Relaxed structures from a DFT study of SiCl4 adsorbed on Si-terminated NiSi2(111) precovered with 2.6 Me-amd per nm²

They can include metastable forms and reference structures, such as a clean host or a free molecule. Learned potentials proposed many of the starting structures, and made any amorphous part.

A slab (C16Cl4H36N8Ni48Si97), relaxed in rev-vdW-DF2 with the first 72 atoms held:
209
Lattice="13.3188 0 0 -6.6594 11.5344 0 0 0 30" pbc="T T F"
Si 2.22 0 6
Si 8.879 0 6
Si -1.11 1.922 6
Si 5.549 1.922 6
Si 2.22 3.845 6
Si 8.879 3.845 6
Si -1.11 5.767 6
Si 5.55 5.767 6
Si -4.44 7.69 6
Si 2.22 7.69 6
Si -1.11 9.612 6
Si 5.55 9.612 6
Ni 4.44 0 6.785
Ni 11.099 0 6.785
Ni 1.11 1.922 6.785
Ni 7.769 1.922 6.785
Ni -2.22 3.845 6.785
Ni 4.44 3.845 6.785
Ni 1.11 5.767 6.785
Ni 7.769 5.767 6.785
Ni -2.22 7.69 6.785
Ni 4.44 7.69 6.785
Ni -5.549 9.612 6.785
Ni 1.11 9.612 6.785
Si 0 0 7.57
Si 6.659 0 7.57
Si 3.33 1.922 7.57
Si 9.989 1.922 7.57
Si 0 3.845 7.57
Si 6.659 3.845 7.57
Si -3.33 5.767 7.57
Si 3.33 5.767 7.57
Si 0 7.69 7.57
Si 6.659 7.69 7.57
Si -3.33 9.612 7.57
Si 3.33 9.612 7.57
Si 4.44 0 9.139
Si 11.099 0 9.139
Si 1.11 1.922 9.139
Si 7.769 1.922 9.139
Si -2.22 3.845 9.139
Si 4.44 3.845 9.139
Si 1.11 5.767 9.139
Si 7.769 5.767 9.139
Si -2.22 7.69 9.139
Si 4.44 7.69 9.139
Si -5.549 9.612 9.139
Si 1.11 9.612 9.139
Ni 0 0 9.924
Ni 6.659 0 9.924
Ni 3.33 1.922 9.924
Ni 9.989 1.922 9.924
Ni 0 3.845 9.924
Ni 6.659 3.845 9.924
Ni -3.33 5.767 9.924
Ni 3.33 5.767 9.924
Ni 0 7.69 9.924
Ni 6.659 7.69 9.924
Ni -3.33 9.612 9.924
Ni 3.33 9.612 9.924
Si 2.22 0 10.709
Si 8.879 0 10.709
Si -1.11 1.922 10.709
Si 5.549 1.922 10.709
Si 2.22 3.845 10.709
Si 8.879 3.845 10.709
Si -1.11 5.767 10.709
Si 5.55 5.767 10.709
Si -4.44 7.69 10.709
Si 2.22 7.69 10.709
Si -1.11 9.612 10.709
Si 5.55 9.612 10.709
Si -0.015 0.024 12.289
Si 10.018 1.926 12.284
Si 3.313 1.955 12.294
Si -0.003 3.841 12.271
Si 6.675 3.854 12.288
Si -3.295 5.771 12.292
Si 3.31 5.8 12.29
Si 0.036 7.687 12.289
Si 6.649 7.708 12.285
Si -3.331 9.63 12.287
Si 3.347 9.64 12.294
Si 0.022 11.533 12.282
Ni 2.194 0.029 13.028
Ni 5.567 1.922 13.015
Ni 8.918 3.839 13.027
Ni 5.529 5.781 13.023
Ni -4.445 7.705 13.02
Ni -1.089 9.598 13.021
Ni 8.887 0.021 13.078
Ni -1.104 1.936 13.123
Ni 2.181 3.885 13.064
Ni -1.061 5.752 13.061
Ni 2.241 7.729 13.104
Ni 5.561 9.624 13.089
Si 4.419 3.848 13.764
Si 7.771 5.76 13.754
Si -2.206 7.672 13.776
Si -2.228 11.531 13.75
Si 11.1 0.004 13.893
Si 1.119 1.945 13.917
Si 7.779 1.944 13.864
Si -2.207 3.866 13.922
Si 4.457 7.705 13.919
Si -5.536 9.629 13.869
Si 1.115 9.642 13.904
Si 1.135 5.818 13.983
Si 2.204 0.029 15.441
Si 5.543 1.9 15.389
Si 8.909 3.851 15.438
Si 5.511 5.751 15.405
Si 8.866 7.676 15.396
Si -1.105 9.575 15.398
Si 8.893 0.056 15.493
Si -1.084 1.973 15.538
Si 2.176 3.918 15.493
Si -1.033 5.766 15.485
Si 2.269 7.787 15.54
Si 5.584 9.645 15.507
Ni 4.395 3.779 16.006
Ni 7.718 5.728 15.994
Ni -2.25 7.622 16.025
Ni -2.232 11.47 15.989
Ni 11.117 0.034 16.198
Ni 7.729 1.994 16.179
Ni -5.473 9.612 16.186
Ni 1.068 9.716 16.227
Ni 1.161 1.967 16.253
Ni -2.215 3.915 16.262
Ni 1.184 5.904 16.349
Ni 4.54 7.692 16.253
Si 3.505 1.825 16.94
Si 9.955 1.972 16.949
Si 6.512 3.942 16.9
Si -3.175 9.543 16.905
Si 6.49 0.142 16.956
Si 0.04 3.925 17.011
Si 3.545 5.675 17.027
Si 9.808 5.88 16.957
Si 6.855 7.615 16.953
Si -0.189 7.858 17.029
Si 3.331 9.626 16.988
Si -6.603 11.533 16.954
N 6.206 4.226 18.743
N -2.778 9.443 18.745
N 6.13 0.573 18.771
N 3.976 1.635 18.778
H 7.98 3.119 18.818
N 4.085 5.349 18.845
N 9.408 6.242 18.792
N 7.365 7.499 18.771
N -0.632 8.387 18.827
H -4.485 10.652 18.844
H 5.889 8.972 18.922
H 1.471 11.513 18.909
H 2.224 2.765 18.968
H -1.984 5.448 18.991
H 2.125 5.96 19.128
H 1.393 7.999 19.081
C 5.037 1.071 19.393
C 5.18 4.798 19.409
C 8.355 6.827 19.401
C -1.742 8.885 19.406
C 7.314 3.648 19.518
C -3.835 10.091 19.533
C 7.285 0.168 19.588
C 2.889 2.17 19.613
C -2.862 5.635 19.629
C 6.394 8.252 19.583
C 3.028 5.829 19.741
C 0.483 8.005 19.7
Cl -0.881 2.345 19.997
H 7.906 4.416 20.03
H 10.152 4.656 20.041
H 5.612 7.603 20.011
H 2.269 1.371 20.056
H 0.348 6.998 20.134
H -4.478 9.365 20.051
H 0.442 10.77 20.145
H 3.281 6.803 20.198
H 7.597 0.951 20.296
H 6.966 2.916 20.259
H -3.425 10.788 20.274
Cl 4.117 10.975 20.341
H 3.262 2.818 20.418
H 6.872 8.823 20.392
H 2.783 5.11 20.538
H -2.557 6.293 20.454
H 0.65 8.725 20.515
C 5.019 1.04 20.911
C 5.25 4.855 20.924
C 8.286 6.763 20.916
C -1.804 8.841 20.921
H 5.678 0.266 21.311
H 4.009 0.867 21.3
Si 11.892 0.866 21.282
H 5.36 2.001 21.33
H 6.246 4.631 21.309
H 4.96 5.851 21.286
H 8.778 5.867 21.311
H 7.25 6.768 21.265
H -1.348 7.921 21.305
H -2.831 8.895 21.291
H 4.546 4.144 21.384
H 8.783 7.631 21.378
H -1.254 9.683 21.371
Cl -6.394 11.513 22.065
Cl 10.803 1.662 22.842

A slab (C16Cl4H36N8Ni48Si97), relaxed in rev-vdW-DF2 with the first 72 atoms held:
209
Lattice="13.3188 0 0 -6.6594 11.5344 0 0 0 30" pbc="T T F"
Si 2.22 0 6
Si 8.879 0 6
Si -1.11 1.922 6
Si 5.549 1.922 6
Si 2.22 3.845 6
Si 8.879 3.845 6
Si -1.11 5.767 6
Si 5.55 5.767 6
Si -4.44 7.69 6
Si 2.22 7.69 6
Si -1.11 9.612 6
Si 5.55 9.612 6
Ni 4.44 0 6.785
Ni 11.099 0 6.785
Ni 1.11 1.922 6.785
Ni 7.769 1.922 6.785
Ni -2.22 3.845 6.785
Ni 4.44 3.845 6.785
Ni 1.11 5.767 6.785
Ni 7.769 5.767 6.785
Ni -2.22 7.69 6.785
Ni 4.44 7.69 6.785
Ni -5.549 9.612 6.785
Ni 1.11 9.612 6.785
Si 0 0 7.57
Si 6.659 0 7.57
Si 3.33 1.922 7.57
Si 9.989 1.922 7.57
Si 0 3.845 7.57
Si 6.659 3.845 7.57
Si -3.33 5.767 7.57
Si 3.33 5.767 7.57
Si 0 7.69 7.57
Si 6.659 7.69 7.57
Si -3.33 9.612 7.57
Si 3.33 9.612 7.57
Si 4.44 0 9.139
Si 11.099 0 9.139
Si 1.11 1.922 9.139
Si 7.769 1.922 9.139
Si -2.22 3.845 9.139
Si 4.44 3.845 9.139
Si 1.11 5.767 9.139
Si 7.769 5.767 9.139
Si -2.22 7.69 9.139
Si 4.44 7.69 9.139
Si -5.549 9.612 9.139
Si 1.11 9.612 9.139
Ni 0 0 9.924
Ni 6.659 0 9.924
Ni 3.33 1.922 9.924
Ni 9.989 1.922 9.924
Ni 0 3.845 9.924
Ni 6.659 3.845 9.924
Ni -3.33 5.767 9.924
Ni 3.33 5.767 9.924
Ni 0 7.69 9.924
Ni 6.659 7.69 9.924
Ni -3.33 9.612 9.924
Ni 3.33 9.612 9.924
Si 2.22 0 10.709
Si 8.879 0 10.709
Si -1.11 1.922 10.709
Si 5.549 1.922 10.709
Si 2.22 3.845 10.709
Si 8.879 3.845 10.709
Si -1.11 5.767 10.709
Si 5.55 5.767 10.709
Si -4.44 7.69 10.709
Si 2.22 7.69 10.709
Si -1.11 9.612 10.709
Si 5.55 9.612 10.709
Si -0.02 0.034 12.291
Si 6.698 0 12.292
Si 3.326 1.943 12.286
Si 10.018 1.926 12.285
Si -0.012 3.871 12.285
Si 6.681 3.852 12.286
Si -3.29 5.767 12.292
Si 3.31 5.8 12.291
Si 0.028 7.692 12.286
Si 6.654 7.711 12.286
Si -3.309 9.619 12.286
Si 3.318 9.638 12.284
Ni 2.206 0.021 13.017
Ni 5.575 1.922 13.016
Ni 8.915 3.832 13.032
Ni 2.191 3.868 13.029
Ni 5.536 5.787 13.016
Ni -4.416 7.689 13.015
Ni -1.075 9.598 13.031
Ni 5.519 9.637 13.03
Ni 8.905 0.022 13.114
Ni -1.102 1.955 13.118
Ni -1.085 5.79 13.117
Ni 2.227 7.721 13.116
Si 4.425 3.848 13.752
Si 7.78 5.757 13.751
Si 7.753 9.616 13.752
Si -2.21 11.525 13.753
Si 11.123 0.022 13.938
Si 1.121 1.945 13.888
Si 7.784 1.942 13.886
Si -2.213 3.876 13.938
Si 1.135 5.787 13.936
Si -2.208 7.71 13.887
Si 4.451 7.711 13.885
Si 1.117 9.644 13.935
Si 2.201 -0.001 15.393
Si 5.559 1.903 15.392
Si 8.916 3.84 15.448
Si 2.2 3.869 15.445
Si 5.532 5.765 15.39
Si 8.884 7.673 15.392
Si -1.077 9.607 15.448
Si 5.524 9.639 15.446
Si 8.949 0.068 15.539
Si -1.084 2.017 15.544
Si -1.041 5.833 15.542
Si 2.247 7.783 15.541
Ni 4.419 3.791 15.992
Ni 7.738 5.723 15.991
Ni 7.742 9.562 15.991
Ni -2.251 11.491 15.993
Ni 1.179 1.927 16.212
Ni 7.742 1.982 16.209
Ni -2.255 7.75 16.211
Ni 4.509 7.694 16.209
Ni 11.2 0.063 16.273
Ni -2.215 3.965 16.275
Ni 1.216 5.827 16.27
Ni 1.114 9.732 16.267
Si 3.508 1.85 16.926
Si 6.516 3.957 16.91
Si 6.835 7.616 16.924
Si -3.484 9.731 16.913
Si 6.476 0.142 16.978
Si 9.983 1.99 17.001
Si 0.066 3.875 17.004
Si 3.552 5.675 16.973
Si 9.803 5.908 16.98
Si -0.007 7.756 16.984
Si 3.39 9.639 17.003
Si -6.45 11.447 16.973
N 6.173 4.307 18.739
N -3.845 10.103 18.738
N 6.081 0.537 18.797
N 3.995 1.724 18.76
N 4.112 5.529 18.786
N 9.392 6.275 18.802
N 7.32 7.488 18.758
N -5.922 11.299 18.791
H 2.366 3.035 18.892
H 8.136 3.592 18.883
H 5.679 8.785 18.88
H -1.856 9.475 18.883
H 12.434 1.071 18.993
H -2.006 5.472 19.023
H 2.53 6.875 18.982
H 1.354 11.289 19.005
C 5.01 1.1 19.398
C 5.13 4.876 19.382
C 8.33 6.859 19.399
C -4.893 10.656 19.383
C 7.271 3.752 19.544
C -2.739 9.553 19.535
C 13.061 0.44 19.64
C 2.967 2.403 19.565
C 3.123 6.215 19.631
C 6.294 8.175 19.56
C 7.16 0.014 19.651
C -2.871 5.711 19.659
H -2.953 8.535 19.895
H 2.269 1.694 20.036
H 7.018 2.771 19.972
H 10.132 4.769 20.142
H 2.419 5.511 20.11
H 5.61 7.469 20.055
H 5.727 11.258 20.144
Cl 0.136 7.761 20.235
H 0.203 10.629 20.18
H 3.403 3.043 20.341
H 6.731 8.837 20.316
H 7.507 0.756 20.388
H 0.212 1.091 20.394
H 7.572 4.427 20.354
H -2.538 6.421 20.431
H 3.592 6.844 20.405
H -2.482 10.186 20.391
C 4.986 1.053 20.914
C 5.123 4.817 20.898
C 8.318 6.837 20.917
C -4.894 10.587 20.9
H 5.356 0.09 21.287
H 3.985 1.217 21.32
H 5.646 1.822 21.348
H 5.614 3.912 21.268
H 4.105 4.843 21.299
H 5.661 5.674 21.334
H 8.648 5.864 21.302
H 7.331 7.053 21.331
H -4.298 7.579 21.328
H -4.411 9.674 21.261
H -5.91 10.62 21.306
H -4.346 11.435 21.34
Si 0.321 7.929 22.272
Cl 1.837 9.24 22.745
Cl 0.734 6.104 23.135
Cl -1.439 8.657 23.084

A slab (C16Cl4H36N8Ni48Si97), relaxed in rev-vdW-DF2 with the first 72 atoms held:
209
Lattice="13.3188 0 0 -6.6594 11.5344 0 0 0 30" pbc="T T F"
Si 2.22 0 6
Si 8.879 0 6
Si -1.11 1.922 6
Si 5.549 1.922 6
Si 2.22 3.845 6
Si 8.879 3.845 6
Si -1.11 5.767 6
Si 5.55 5.767 6
Si -4.44 7.69 6
Si 2.22 7.69 6
Si -1.11 9.612 6
Si 5.55 9.612 6
Ni 4.44 0 6.785
Ni 11.099 0 6.785
Ni 1.11 1.922 6.785
Ni 7.769 1.922 6.785
Ni -2.22 3.845 6.785
Ni 4.44 3.845 6.785
Ni 1.11 5.767 6.785
Ni 7.769 5.767 6.785
Ni -2.22 7.69 6.785
Ni 4.44 7.69 6.785
Ni -5.549 9.612 6.785
Ni 1.11 9.612 6.785
Si 0 0 7.57
Si 6.659 0 7.57
Si 3.33 1.922 7.57
Si 9.989 1.922 7.57
Si 0 3.845 7.57
Si 6.659 3.845 7.57
Si -3.33 5.767 7.57
Si 3.33 5.767 7.57
Si 0 7.69 7.57
Si 6.659 7.69 7.57
Si -3.33 9.612 7.57
Si 3.33 9.612 7.57
Si 4.44 0 9.139
Si 11.099 0 9.139
Si 1.11 1.922 9.139
Si 7.769 1.922 9.139
Si -2.22 3.845 9.139
Si 4.44 3.845 9.139
Si 1.11 5.767 9.139
Si 7.769 5.767 9.139
Si -2.22 7.69 9.139
Si 4.44 7.69 9.139
Si -5.549 9.612 9.139
Si 1.11 9.612 9.139
Ni 0 0 9.924
Ni 6.659 0 9.924
Ni 3.33 1.922 9.924
Ni 9.989 1.922 9.924
Ni 0 3.845 9.924
Ni 6.659 3.845 9.924
Ni -3.33 5.767 9.924
Ni 3.33 5.767 9.924
Ni 0 7.69 9.924
Ni 6.659 7.69 9.924
Ni -3.33 9.612 9.924
Ni 3.33 9.612 9.924
Si 2.22 0 10.709
Si 8.879 0 10.709
Si -1.11 1.922 10.709
Si 5.549 1.922 10.709
Si 2.22 3.845 10.709
Si 8.879 3.845 10.709
Si -1.11 5.767 10.709
Si 5.55 5.767 10.709
Si -4.44 7.69 10.709
Si 2.22 7.69 10.709
Si -1.11 9.612 10.709
Si 5.55 9.612 10.709
Si -0.015 0.031 12.292
Si 6.688 -0.001 12.289
Si 3.346 1.931 12.287
Si 9.987 1.918 12.27
Si 6.696 3.848 12.294
Si -0.02 3.873 12.289
Si -3.291 5.766 12.289
Si 3.319 5.785 12.282
Si 0.016 7.715 12.294
Si 6.66 7.708 12.288
Si -3.308 9.611 12.285
Si 3.319 9.638 12.284
Ni 2.236 0.004 13.019
Ni 5.588 1.915 13.028
Ni 2.198 3.856 13.021
Ni 5.542 5.784 13.016
Ni -4.417 7.678 13.023
Ni 5.526 9.642 13.029
Ni 8.889 0.011 13.125
Ni 12.171 1.957 13.062
Ni 8.934 3.832 13.064
Ni -1.086 5.802 13.106
Ni 2.234 7.706 13.079
Ni -1.104 9.626 13.089
Si 1.088 1.926 13.775
Si 4.441 3.838 13.75
Si 7.783 5.75 13.767
Si 7.763 9.609 13.754
Si 4.448 0.02 13.863
Si 11.112 0.021 13.926
Si 7.786 1.942 13.915
Si 1.133 5.786 13.905
Si -2.214 7.709 13.918
Si 4.454 7.709 13.865
Si 1.114 9.614 13.891
Si -2.189 3.89 13.987
Si 5.582 1.928 15.438
Si 2.187 3.832 15.397
Si 5.535 5.752 15.39
Si 8.887 7.645 15.406
Si 5.543 9.642 15.441
Si -4.444 11.516 15.393
Si 8.911 0.045 15.537
Si 12.17 1.987 15.486
Si 8.965 3.843 15.492
Si -1.049 5.854 15.542
Si 2.263 7.727 15.492
Si -1.1 9.654 15.504
Ni 1.068 1.864 16.023
Ni 4.392 3.805 15.991
Ni 7.736 5.695 16.01
Ni 7.766 9.546 15.995
Ni 4.401 0.068 16.178
Ni 1.221 5.783 16.229
Ni 4.523 7.692 16.182
Ni 1.131 9.641 16.198
Ni 11.158 0.039 16.271
Ni 7.784 1.989 16.253
Ni -2.264 7.773 16.253
Ni -2.14 3.972 16.358
Si 6.623 0.047 16.93
Si 3.193 2.023 16.901
Si 6.487 3.949 16.946
Si 6.82 7.611 16.902
Si -3.482 9.74 16.948
Si 10.034 1.992 17.012
Si 0.241 3.765 17.03
Si 3.538 5.694 16.958
Si 9.802 5.905 17.031
Si 0.014 7.697 16.992
Si 3.39 9.606 16.951
Si -6.46 11.433 16.956
N 2.913 2.32 18.742
N 7.22 7.492 18.745
H 4.817 1.456 18.833
N 0.923 3.646 18.827
N 6.084 4.265 18.786
N 4.09 5.605 18.775
N 9.249 6.21 18.849
H 5.38 8.488 18.819
N -3.82 10.118 18.768
N -5.919 11.279 18.784
H 2.572 7.043 18.911
H -1.814 9.54 18.917
H 12.439 1.054 18.985
H 7.93 3.296 18.98
H -2.576 4.802 19.137
H -0.439 5.195 19.082
C 1.912 2.938 19.404
C 5.067 4.91 19.399
C 8.227 6.888 19.412
C -4.894 10.65 19.396
C 4.007 1.733 19.526
C 6.172 8.173 19.519
C 13.019 0.364 19.619
C 7.089 3.594 19.625
C 3.163 6.409 19.59
C -2.685 9.65 19.581
C 0.033 4.418 19.701
C -3.131 5.528 19.747
Cl 1.335 11.295 19.945
H 3.704 0.811 20.043
H -2.872 8.662 20.034
H 6.547 9.071 20.025
H 5.646 11.155 20.014
H 6.7 2.669 20.087
H -0.764 3.792 20.142
H 2.45 5.784 20.151
H -2.405 6.23 20.198
H 4.404 2.438 20.267
H 3.687 7.072 20.292
H 5.708 7.513 20.265
H 7.476 4.25 20.418
H -2.412 10.364 20.372
H 0.121 0.936 20.457
H 0.573 4.93 20.511
H 9.683 4.967 20.548
C 1.912 2.868 20.92
C 5.053 4.888 20.917
C 8.243 6.981 20.927
C -4.92 10.561 20.911
Cl 10.254 1.841 21.281
H 2.472 2.005 21.29
H 0.889 2.806 21.309
H 5.397 3.924 21.311
H 4.057 5.085 21.319
H 5.727 5.657 21.329
H -4.066 7.222 21.288
H 7.556 7.737 21.31
H -4.396 9.668 21.264
H -5.944 10.536 21.301
H 2.37 3.766 21.365
H 7.974 6.019 21.391
H -4.423 11.429 21.376
Si 9.131 0.149 21.581
Cl 3.742 10.113 21.991
Cl 7.946 0.464 23.232
